Relaxed crystal structures

CeCu3Ru4O12 (Im-3), relaxed in r2SCAN+U:
{"group": "Im-3", "cell": {"a": 7.459}, "sites": [["Ce", "2a", 0, 0, 0], ["Cu", "6b", 0, 0.5, 0.5], ["Ru", "8c", 0.25, 0.25, 0.25], ["O", "24g", 0, 0.1707, 0.3063]]}

CeCu3Cr4O12 (Im-3), relaxed in r2SCAN+U:
{"group": "Im-3", "cell": {"a": 7.302}, "sites": [["Ce", "2a", 0, 0, 0], ["Cu", "6b", 0, 0.5, 0.5], ["Cr", "8c", 0.25, 0.25, 0.25], ["O", "24g", 0, 0.1713, 0.3033]]}

CeCu3Cr4O12 (Im-3), relaxed in HSE06:
{"group": "Im-3", "cell": {"a": 7.273}, "sites": [["Ce", "2a", 0, 0, 0], ["Cu", "6b", 0, 0.5, 0.5], ["Cr", "8c", 0.25, 0.25, 0.25], ["O", "24g", 0, 0.1768, 0.2964]]}

CePt3Cr4O12 (Im-3), relaxed in r2SCAN+U:
{"group": "Im-3", "cell": {"a": 7.474}, "sites": [["Ce", "2a", 0, 0, 0], ["Pt", "6b", 0, 0.5, 0.5], ["Cr", "8c", 0.25, 0.25, 0.25], ["O", "24g", 0, 0.1726, 0.2946]]}

CeCu3Os4O12 (Im-3), relaxed in r2SCAN+U:
{"group": "Im-3", "cell": {"a": 7.538}, "sites": [["Ce", "2a", 0, 0, 0], ["Cu", "6b", 0, 0.5, 0.5], ["Os", "8c", 0.25, 0.25, 0.25], ["O", "24g", 0, 0.1759, 0.3028]]}

CeCr3Re4O12 (Im-3), relaxed in r2SCAN+U:
{"group": "Im-3", "cell": {"a": 7.65}, "sites": [["Ce", "2a", 0, 0, 0], ["Cr", "6b", 0, 0.5, 0.5], ["Re", "8c", 0.25, 0.25, 0.25], ["O", "24g", 0, 0.1777, 0.3027]]}

CeCu3Ir4O12 (Im-3), relaxed in r2SCAN+U:
{"group": "Im-3", "cell": {"a": 7.511}, "sites": [["Ce", "2a", 0, 0, 0], ["Cu", "6b", 0, 0.5, 0.5], ["Ir", "8c", 0.25, 0.25, 0.25], ["O", "24g", 0, 0.1696, 0.3041]]}

CeBe3Ta4O12 (P-1), relaxed in r2SCAN+U:
{"group": "P-1", "cell": {"a": 6.25, "b": 6.285, "c": 6.476, "alpha": 108.36, "beta": 108.29, "gamma": 107.4}, "sites": [["Ce", "1a", 0, 0, 0], ["Be", "1e", 0.5, 0.5, 0], ["Be", "1f", 0.5, 0, 0.5], ["Be", "1g", 0, 0.5, 0.5], ["Ta", "1b", 0, 0, 0.5], ["Ta", "1c", 0, 0.5, 0], ["Ta", "1d", 0.5, 0, 0], ["Ta", "1h", 0.5, 0.5, 0.5], ["O", "2i", 0.1493, 0.3109, 0.802], ["O", "2i", 0.1577, 0.4807, 0.3359], ["O", "2i", 0.1938, 0.8465, 0.6779], ["O", "2i", 0.3309, 0.1466, 0.4596], ["O", "2i", 0.3361, 0.7857, 0.1439], ["O", "2i", 0.4807, 0.3458, 0.1691]]}

CeIr4Os3O12 (P-1), relaxed in r2SCAN+U:
{"group": "P-1", "cell": {"a": 6.404, "b": 6.727, "c": 6.738, "alpha": 110.58, "beta": 108.45, "gamma": 108.22}, "sites": [["Ce", "1a", 0, 0, 0], ["Ir", "1b", 0, 0, 0.5], ["Ir", "1c", 0, 0.5, 0], ["Ir", "1d", 0.5, 0, 0], ["Ir", "1h", 0.5, 0.5, 0.5], ["Os", "1e", 0.5, 0.5, 0], ["Os", "1f", 0.5, 0, 0.5], ["Os", "1g", 0, 0.5, 0.5], ["O", "2i", 0.1346, 0.8406, 0.282], ["O", "2i", 0.1508, 0.2829, 0.4455], ["O", "2i", 0.1793, 0.6823, 0.863], ["O", "2i", 0.2937, 0.4399, 0.1589], ["O", "2i", 0.3331, 0.1403, 0.8065], ["O", "2i", 0.476, 0.8074, 0.6681]]}

CeMn3Rh4O12 (Im-3), relaxed in r2SCAN+U:
{"group": "Im-3", "cell": {"a": 7.525}, "sites": [["Ce", "2a", 0, 0, 0], ["Mn", "6b", 0, 0.5, 0.5], ["Rh", "8c", 0.25, 0.25, 0.25], ["O", "24g", 0, 0.1716, 0.3119]]}

CeMn3Ru4O12 (Im-3), relaxed in r2SCAN+U:
{"group": "Im-3", "cell": {"a": 7.553}, "sites": [["Ce", "2a", 0, 0, 0], ["Mn", "6b", 0, 0.5, 0.5], ["Ru", "8c", 0.25, 0.25, 0.25], ["O", "24g", 0, 0.1748, 0.3074]]}
